Relaxed structures from a DFT study of one added water molecule (whole or as two hydroxyls) in amorphous In-Ga-Zn oxide (In:Ga:Zn = 5:1:6)

They can include metastable forms and reference structures, such as a clean host or a free molecule. Learned potentials proposed many of the starting structures, and made any amorphous part.

A periodic cell (Ga6H2In30O91Zn36), relaxed in r2SCAN:
165
Lattice="12.7801 0 0 0 12.7801 0 0 0 12.7801" pbc="T T T"
Zn 11.833 1.469 0.237
Zn 1.781 3.08 0.158
Zn 1.98 5.917 0.198
Zn 8.212 6.985 0.17
O 2.183 10.317 0.191
Zn 9.784 3.964 0.331
O 12.139 9.918 0.313
O 7.258 0.057 0.482
O 5.557 9.589 0.637
In 11.705 6.256 0.747
O 4.195 12.763 0.686
Zn 4.417 8.065 0.834
O 10.819 12.641 0.98
H 4.1 3.783 1.091
O 3.186 4.206 1.136
In 8.903 1.022 1.216
O 5.383 2.814 1.172
O 0.39 2.334 1.253
Zn 6.906 4.056 1.317
In 5.717 11.616 1.38
O 8.542 3.011 1.729
O 0.777 5.545 1.714
O 8.095 7.879 1.821
In 8.617 9.835 1.773
O 10.873 4.582 1.976
H 3.071 4.586 2.088
Zn 2.463 10.115 2.176
O 1.288 8.569 2.267
O 11.222 7.517 2.351
In 12.121 9.381 2.369
Zn 1.179 1.233 2.73
Zn 12.66 3.976 2.695
O 4.328 7.654 2.731
Ga 5.068 1.983 2.796
O 6.622 5.279 2.759
O 10.295 10.386 2.824
O 4.201 10.659 2.764
O 7.051 10.703 2.84
O 1.841 11.9 3.03
O 3.198 1.553 3.107
Zn 10.736 12.323 3.072
O 5.724 0.3 3.204
Zn 7.823 6.7 3.228
O 9.032 0.458 3.269
In 9.421 3.904 3.411
In 1.509 6.686 3.386
In 5.592 9.197 3.369
O 3.002 5.172 3.468
O 12.384 0.299 3.631
In 4.963 5.931 3.787
In 3.759 12.364 3.902
O 0.845 2.864 3.997
Ga 11.032 6.696 3.976
Zn 7.409 12.302 4.038
O 5.043 3.164 4.189
O 9.354 5.911 4.2
O 12.466 5.587 4.304
O 12.405 10.152 4.317
In 2.876 3.301 4.423
O 6.649 7.644 4.485
Ga 0.686 11.658 4.489
O 10.818 3.014 4.747
O 7.972 3.061 4.652
Zn 10.452 9.834 4.858
Zn 12.385 1.626 5.117
O 1.863 7.567 5.235
O 8.549 10.32 5.207
In 9.251 1.589 5.343
O 11.099 8.005 5.254
O 5.133 9.8 5.356
O 1.949 10.388 5.574
Zn 0.49 8.937 5.661
Zn 3.349 8.98 5.728
In 6.381 3.706 5.781
O 4.987 5.301 5.76
O 10.462 12.717 5.817
O 7.716 0.11 5.917
O 3.918 12.52 5.949
In 7.174 8.976 5.994
In 12.027 4.5 6.094
Zn 8.829 6.107 6.075
O 0.54 12.627 6.086
O 2.993 2.688 6.322
Ga 9.143 11.552 6.46
O 12.408 2.559 6.896
O 10.771 10.259 6.91
Zn 5.129 11.192 6.879
O 7.53 5.045 6.982
O 1.111 4.856 7.088
O 10.488 5.561 7.096
O 8.65 7.828 7.061
Zn 11.798 11.943 7.134
O 3.77 7.677 7.17
In 2.124 11.749 7.219
In 4.277 1.396 7.28
Zn 5.303 6.271 7.266
O 9.146 2.241 7.446
In 1.889 6.731 7.39
In 10.795 8.067 7.366
O 0.255 8.22 7.526
O 6.042 2.526 7.55
O 6.361 9.793 7.706
In 1.558 2.838 7.792
In 7.503 0.944 8.02
O 3.577 10.448 8.073
Zn 11.026 2.011 8.163
O 8.642 11.787 8.214
O 5.613 12.691 8.181
O 2.462 0.774 8.263
In 8.98 4.265 8.292
Zn 4.821 8.799 8.408
O 11.428 0.232 8.758
Zn 7.795 7.547 8.822
O 5.918 6.967 8.878
O 0.823 11.165 8.918
O 3.503 3.013 9.145
Zn 12.668 9.459 9.106
Zn 7.349 10.679 9.086
O 2.696 6.345 9.507
O 10.977 8.414 9.507
Zn 5.584 3.045 9.637
O 10.596 3.382 9.55
O 12.495 5.833 9.64
O 8.799 6.023 9.639
O 0.669 2.228 9.734
Zn 9.874 12.309 9.672
Zn 0.249 0.105 9.843
O 7.63 3.512 9.89
O 8.031 9.068 9.996
In 2.764 10.206 9.99
Zn 4.919 12.446 9.993
O 8.449 0.81 10.067
Zn 2.64 1.502 10.127
Zn 3.059 4.502 10.247
In 10.686 6.392 10.435
O 4.527 9.018 10.38
In 12.493 3.927 10.519
Zn 1.089 6.904 10.47
O 1.201 8.962 10.577
O 3.13 12.121 10.636
Zn 9.202 2.487 10.67
O 5.066 4.783 10.688
In 4.528 6.905 10.655
O 6.385 11.322 10.663
O 5.56 1.411 10.803
In 7.134 5.305 10.867
O 10.718 11.123 10.931
In 9.784 9.272 11.145
Zn 7.158 0.231 11.374
O 1.576 4.482 11.567
In 6.508 9.389 11.572
O 6.531 7.204 11.753
O 0.225 12.729 11.909
O 2.74 1.691 12.047
O 11.207 4.865 11.971
O 10.063 7.417 12.189
O 10.072 2.096 12.394
O 3.396 7.062 12.432
O 0.448 7.263 12.377
Zn 4.719 1.626 12.528
Ga 0.937 9.047 12.47
O 8.41 9.986 12.547
Ga 11.614 11.576 12.458
In 2.365 12.4 12.571
O 8.068 5.001 12.734

A periodic cell (Ga6H2In30O91Zn36), relaxed in HSE06:
165
Lattice="12.7801 0 0 0 12.7801 0 0 0 12.7801" pbc="T T T"
Zn 11.824 1.46 0.245
Zn 1.788 3.065 0.151
Zn 2.009 5.915 0.207
Zn 8.233 6.989 0.151
O 2.165 10.326 0.216
Zn 9.789 3.973 0.343
O 12.146 9.925 0.328
O 7.261 0.055 0.482
O 5.563 9.6 0.606
In 11.739 6.244 0.75
O 4.196 12.736 0.672
Zn 4.469 8.046 0.839
O 10.805 12.642 0.963
H 4.101 3.766 1.113
In 8.889 1.036 1.215
O 0.393 2.322 1.248
O 5.38 2.809 1.185
O 3.189 4.186 1.151
Zn 6.91 4.058 1.331
In 5.716 11.605 1.377
O 8.546 3.017 1.748
O 0.792 5.544 1.724
O 8.173 7.85 1.819
In 8.601 9.816 1.77
O 10.883 4.577 1.98
H 3.064 4.568 2.091
Zn 2.451 10.12 2.196
O 1.285 8.566 2.322
O 11.26 7.491 2.355
In 12.117 9.362 2.371
Zn 1.175 1.227 2.739
Zn 12.671 3.964 2.689
O 6.592 5.3 2.748
O 4.367 7.662 2.738
Ga 5.071 1.98 2.808
O 10.288 10.369 2.801
O 4.205 10.662 2.768
O 7.046 10.69 2.831
Zn 10.732 12.316 3.041
O 3.207 1.55 3.114
O 1.849 11.902 3.064
O 5.72 0.295 3.198
Zn 7.807 6.704 3.233
O 9.036 0.462 3.252
In 9.44 3.899 3.418
In 1.487 6.671 3.408
In 5.579 9.216 3.41
O 2.994 5.166 3.48
O 12.381 0.282 3.627
In 4.944 5.928 3.771
In 3.763 12.367 3.896
O 0.859 2.856 3.995
Ga 11.022 6.688 3.98
Zn 7.417 12.319 4.017
O 5.047 3.142 4.211
O 9.35 5.9 4.196
O 12.452 5.583 4.323
O 12.393 10.152 4.304
In 2.884 3.288 4.422
O 6.68 7.694 4.486
Ga 0.676 11.651 4.497
O 10.818 3.001 4.745
O 7.985 3.074 4.66
Zn 10.443 9.838 4.842
Zn 12.381 1.623 5.109
O 1.838 7.553 5.246
O 8.549 10.334 5.218
O 11.071 8.001 5.257
In 9.248 1.603 5.354
O 5.11 9.791 5.375
O 1.919 10.385 5.6
O 5.032 5.319 5.73
Zn 0.476 8.934 5.655
In 6.394 3.713 5.783
Zn 3.321 8.987 5.756
O 10.456 12.741 5.824
O 7.723 0.126 5.907
O 3.905 12.528 5.937
In 7.198 8.984 6.002
In 12.026 4.492 6.104
Zn 8.85 6.092 6.088
O 0.541 12.628 6.084
O 2.997 2.709 6.327
Ga 9.14 11.577 6.451
O 12.419 2.562 6.892
O 10.769 10.28 6.898
Zn 5.116 11.194 6.876
O 7.545 5.027 6.987
O 1.094 4.861 7.113
O 10.478 5.494 7.099
O 8.659 7.825 7.067
Zn 11.793 11.967 7.133
O 3.729 7.666 7.182
In 2.12 11.763 7.218
In 4.275 1.398 7.259
Zn 5.259 6.286 7.252
In 1.855 6.734 7.394
In 10.775 8.136 7.362
O 9.142 2.234 7.457
O 6.036 2.516 7.533
O 0.232 8.216 7.525
O 6.361 9.79 7.69
In 1.562 2.845 7.787
In 7.5 0.944 8.013
O 3.563 10.444 8.056
Zn 11.036 2.022 8.166
O 8.636 11.794 8.203
O 5.611 12.7 8.166
O 2.477 0.784 8.255
In 8.98 4.254 8.297
Zn 4.822 8.795 8.397
O 11.424 0.24 8.768
Zn 7.79 7.533 8.829
O 5.904 6.987 8.854
O 0.823 11.166 8.901
O 3.495 3.035 9.142
Zn 12.675 9.454 9.102
Zn 7.346 10.678 9.069
O 2.694 6.362 9.517
O 10.964 8.423 9.493
Zn 5.582 3.046 9.635
O 10.601 3.384 9.559
O 8.801 6.014 9.648
O 0.67 2.258 9.724
O 12.491 5.854 9.666
Zn 9.868 12.31 9.665
Zn 0.241 0.091 9.848
O 7.632 3.516 9.892
O 8.03 9.073 9.987
In 2.768 10.195 9.964
Zn 4.92 12.448 9.982
O 8.439 0.808 10.063
Zn 2.638 1.535 10.12
Zn 3.062 4.525 10.244
In 10.68 6.401 10.43
O 4.517 9.013 10.367
In 12.495 3.95 10.511
Zn 1.099 6.91 10.494
In 4.545 6.911 10.647
O 1.202 8.982 10.582
O 6.383 11.316 10.649
O 3.128 12.095 10.617
Zn 9.205 2.478 10.665
O 5.085 4.802 10.667
O 5.548 1.408 10.804
In 7.143 5.295 10.876
O 10.696 11.119 10.944
In 9.77 9.272 11.135
Zn 7.147 0.222 11.369
O 1.575 4.479 11.574
In 6.513 9.394 11.558
O 6.551 7.209 11.727
O 0.222 12.713 11.904
O 2.736 1.666 12.044
O 11.22 4.881 11.975
O 10.082 7.431 12.163
O 10.058 2.106 12.409
O 3.452 7.028 12.44
O 0.483 7.278 12.402
Zn 4.718 1.611 12.54
Ga 0.931 9.069 12.465
O 8.405 9.956 12.549
Ga 11.607 11.57 12.458
In 2.382 12.379 12.541
O 8.068 4.999 12.732

A periodic cell (Ga6H2In30O91Zn36), relaxed in r2SCAN:
165
Lattice="12.7801 0 0 0 12.7801 0 0 0 12.7801" pbc="T T T"
Zn 11.835 1.469 0.219
Zn 1.827 3.086 0.188
Zn 8.216 6.99 0.154
O 2.181 10.318 0.178
Zn 9.786 3.966 0.322
Zn 2.047 5.853 0.251
O 12.137 9.915 0.296
O 7.275 0.033 0.469
O 5.561 9.59 0.634
In 11.71 6.261 0.737
O 4.191 12.767 0.664
Zn 4.414 8.071 0.814
H 4.014 3.943 1.016
O 10.819 12.64 0.968
O 5.423 2.792 1.14
In 8.903 1.026 1.201
O 0.384 2.337 1.24
O 3.099 4.257 1.171
Zn 6.905 4.052 1.297
In 5.712 11.627 1.367
O 8.548 3.013 1.715
O 0.757 5.565 1.744
O 8.103 7.892 1.803
In 8.604 9.855 1.752
O 10.868 4.589 1.971
Zn 2.453 10.133 2.161
O 11.228 7.52 2.35
O 1.273 8.595 2.258
In 12.102 9.397 2.353
H 3.019 4.813 2.461
Zn 1.166 1.227 2.706
Zn 12.654 3.971 2.677
O 6.641 5.28 2.744
O 4.331 7.649 2.715
Ga 5.059 1.993 2.754
O 10.28 10.396 2.814
O 4.194 10.666 2.751
O 7.043 10.713 2.831
O 1.832 11.906 3.025
O 3.193 1.542 3.085
Zn 10.726 12.332 3.064
O 5.714 0.311 3.191
Zn 7.839 6.71 3.203
O 9.024 0.467 3.257
In 5.586 9.206 3.348
In 9.413 3.904 3.4
In 1.433 6.732 3.386
O 2.991 5.191 3.457
O 12.377 0.304 3.623
In 5.013 5.969 3.788
In 3.757 12.366 3.893
O 0.847 2.869 3.984
Ga 11.014 6.699 3.971
Zn 7.397 12.32 4.022
O 5.027 3.18 4.153
O 9.343 5.909 4.195
O 12.448 5.596 4.314
O 12.394 10.153 4.308
In 2.877 3.254 4.407
O 6.641 7.638 4.463
Ga 0.677 11.658 4.48
O 7.96 3.062 4.642
O 10.811 3.015 4.737
Zn 10.439 9.838 4.845
Zn 12.375 1.63 5.106
O 1.855 7.565 5.226
O 11.081 8.009 5.247
O 8.535 10.316 5.197
In 9.243 1.592 5.335
O 5.124 9.792 5.341
O 1.94 10.385 5.564
O 4.963 5.301 5.739
Zn 0.482 8.944 5.66
Zn 3.339 8.977 5.723
In 6.362 3.7 5.764
O 10.45 12.715 5.8
O 7.706 0.112 5.905
O 3.909 12.521 5.94
In 7.16 8.973 5.98
In 12.012 4.501 6.095
Zn 8.812 6.103 6.068
O 0.531 12.625 6.078
O 3.002 2.704 6.322
Ga 9.128 11.552 6.445
O 12.401 2.557 6.883
O 10.755 10.263 6.897
Zn 5.116 11.19 6.869
O 7.505 5.044 6.968
O 8.633 7.825 7.049
O 1.1 4.856 7.08
O 10.467 5.552 7.091
Zn 11.784 11.944 7.121
O 3.755 7.67 7.161
In 2.112 11.744 7.213
In 4.268 1.392 7.283
Zn 5.289 6.261 7.255
O 9.139 2.241 7.437
In 1.872 6.73 7.408
In 10.777 8.082 7.356
O 6.035 2.523 7.533
O 0.243 8.219 7.514
O 6.348 9.791 7.693
In 1.55 2.841 7.781
In 7.495 0.943 8.011
O 3.565 10.439 8.058
O 2.447 0.774 8.248
Zn 11.022 2.015 8.16
O 8.631 11.787 8.201
O 5.605 12.687 8.173
In 8.965 4.263 8.281
Zn 4.812 8.792 8.397
O 11.417 0.231 8.745
Zn 7.783 7.543 8.813
O 5.907 6.962 8.865
O 0.814 11.155 8.909
O 3.502 3.006 9.136
Zn 12.67 9.441 9.108
Zn 7.338 10.678 9.072
O 10.589 3.387 9.542
O 2.693 6.337 9.501
O 10.968 8.409 9.492
Zn 5.578 3.042 9.632
O 12.499 5.833 9.636
O 8.791 6.021 9.629
O 0.657 2.224 9.715
Zn 9.864 12.307 9.659
Zn 0.239 0.096 9.829
O 7.62 3.51 9.879
O 8.024 9.067 9.98
In 2.756 10.196 9.981
Zn 4.912 12.444 9.988
O 8.442 0.811 10.056
Zn 2.622 1.501 10.114
Zn 3.053 4.489 10.25
In 10.683 6.385 10.418
O 4.525 9.016 10.368
In 12.493 3.924 10.518
Zn 1.104 6.864 10.515
In 4.522 6.902 10.646
O 1.2 8.947 10.574
O 3.121 12.115 10.616
Zn 9.199 2.486 10.658
O 5.061 4.781 10.685
O 6.379 11.321 10.653
O 5.555 1.407 10.79
In 7.129 5.303 10.861
O 10.711 11.122 10.917
In 9.779 9.269 11.127
Zn 7.151 0.232 11.365
O 1.566 4.478 11.553
In 6.502 9.389 11.56
O 6.528 7.205 11.742
O 0.218 12.728 11.893
O 2.727 1.685 12.029
O 11.205 4.867 11.965
O 10.066 7.418 12.172
O 10.072 2.096 12.38
O 3.384 7.076 12.416
O 0.469 7.25 12.393
Ga 11.609 11.573 12.443
Zn 4.704 1.645 12.512
Ga 0.942 9.034 12.468
O 8.405 9.982 12.527
In 2.361 12.398 12.552
O 8.07 5.006 12.723

A periodic cell (Ga6H2In30O91Zn36), relaxed in HSE06:
165
Lattice="12.7801 0 0 0 12.7801 0 0 0 12.7801" pbc="T T T"
Zn 8.237 6.997 0.136
Zn 11.828 1.46 0.227
Zn 1.837 3.072 0.182
O 2.161 10.328 0.204
Zn 9.793 3.978 0.333
Zn 2.085 5.84 0.264
O 12.142 9.925 0.312
O 7.279 0.033 0.469
O 5.567 9.603 0.604
O 4.195 12.741 0.645
In 11.747 6.249 0.741
Zn 4.459 8.058 0.816
H 4.011 3.925 1.034
O 10.805 12.643 0.953
In 8.89 1.04 1.198
O 0.389 2.326 1.236
O 5.425 2.785 1.153
O 3.1 4.239 1.182
Zn 6.909 4.055 1.315
In 5.712 11.617 1.361
O 8.555 3.021 1.735
In 8.589 9.835 1.748
O 0.776 5.567 1.758
O 8.179 7.865 1.803
O 10.883 4.584 1.975
Zn 2.439 10.141 2.182
O 1.266 8.597 2.315
O 11.267 7.495 2.355
In 12.095 9.38 2.355
H 3.012 4.821 2.493
Zn 1.165 1.222 2.715
Zn 12.671 3.958 2.665
O 6.607 5.3 2.738
O 4.361 7.666 2.72
Ga 5.065 1.988 2.763
O 10.272 10.381 2.792
O 4.196 10.672 2.752
O 7.037 10.698 2.821
Zn 10.723 12.327 3.035
O 3.203 1.538 3.088
O 1.84 11.91 3.06
O 5.711 0.302 3.182
O 9.027 0.472 3.239
Zn 7.825 6.71 3.206
In 9.438 3.898 3.407
In 1.407 6.724 3.407
In 5.57 9.23 3.384
O 2.994 5.189 3.471
O 12.374 0.289 3.619
In 5.005 5.99 3.785
In 3.762 12.371 3.887
O 0.867 2.864 3.982
Ga 11.005 6.692 3.977
Zn 7.404 12.336 3.999
O 5.033 3.14 4.184
O 9.34 5.898 4.19
O 12.436 5.596 4.336
O 12.38 10.155 4.298
In 2.891 3.237 4.407
O 6.654 7.674 4.462
Ga 0.666 11.653 4.489
O 10.814 2.999 4.734
O 7.979 3.077 4.651
Zn 10.427 9.843 4.829
Zn 12.377 1.629 5.096
O 1.83 7.553 5.236
O 8.529 10.322 5.208
In 9.241 1.604 5.346
O 11.05 8.007 5.252
O 5.103 9.781 5.357
O 1.91 10.384 5.589
O 4.999 5.31 5.713
Zn 0.466 8.942 5.655
In 6.377 3.703 5.765
Zn 3.311 8.985 5.752
O 10.44 12.731 5.8
O 7.71 0.128 5.893
O 3.897 12.527 5.928
In 7.176 8.973 5.985
In 12.013 4.494 6.103
Zn 8.834 6.084 6.081
O 0.53 12.626 6.077
O 3.001 2.717 6.325
Ga 9.119 11.574 6.434
O 12.412 2.561 6.879
O 10.748 10.285 6.885
Zn 5.104 11.19 6.867
O 7.518 5.025 6.973
O 1.085 4.862 7.106
O 10.455 5.478 7.092
O 8.639 7.82 7.052
Zn 11.775 11.97 7.116
Zn 5.244 6.267 7.245
O 3.717 7.655 7.17
In 2.106 11.757 7.213
In 4.266 1.392 7.262
O 9.136 2.232 7.448
In 1.838 6.733 7.414
In 10.754 8.154 7.352
O 6.029 2.511 7.516
O 0.221 8.215 7.513
O 6.347 9.786 7.675
In 1.553 2.847 7.776
In 7.491 0.943 8.003
O 3.55 10.431 8.039
O 2.462 0.781 8.242
Zn 11.035 2.027 8.164
O 8.622 11.794 8.189
O 5.603 12.695 8.158
In 8.964 4.251 8.285
Zn 4.813 8.786 8.384
O 11.415 0.238 8.752
O 5.893 6.979 8.841
Zn 7.778 7.528 8.819
O 0.815 11.153 8.894
O 3.494 3.028 9.132
Zn 12.679 9.432 9.106
Zn 7.332 10.675 9.055
O 2.693 6.354 9.509
O 10.953 8.42 9.477
Zn 5.577 3.044 9.63
O 10.596 3.388 9.552
O 8.794 6.012 9.637
O 0.657 2.255 9.703
O 12.495 5.855 9.663
Zn 9.858 12.308 9.651
Zn 0.23 0.079 9.834
O 7.624 3.515 9.881
O 8.022 9.072 9.969
In 2.761 10.184 9.954
Zn 4.912 12.447 9.977
O 8.433 0.808 10.051
Zn 2.617 1.536 10.107
Zn 3.057 4.513 10.244
In 10.678 6.395 10.415
O 4.517 9.011 10.354
In 12.496 3.947 10.511
Zn 1.117 6.866 10.544
In 4.54 6.907 10.638
O 1.203 8.966 10.579
O 6.377 11.315 10.638
O 3.12 12.087 10.598
Zn 9.203 2.477 10.653
O 5.081 4.798 10.664
O 5.545 1.405 10.79
In 7.14 5.293 10.871
O 10.687 11.119 10.93
In 9.764 9.271 11.116
Zn 7.141 0.223 11.359
In 6.506 9.394 11.545
O 1.566 4.476 11.557
O 6.548 7.211 11.716
O 0.214 12.712 11.887
O 2.724 1.66 12.025
O 11.218 4.885 11.97
O 10.083 7.434 12.146
O 10.059 2.108 12.395
O 3.438 7.045 12.421
O 0.502 7.266 12.421
Ga 11.601 11.569 12.443
Zn 4.705 1.632 12.523
Ga 0.934 9.057 12.464
O 8.399 9.952 12.529
In 2.379 12.378 12.52
O 8.07 5.006 12.723
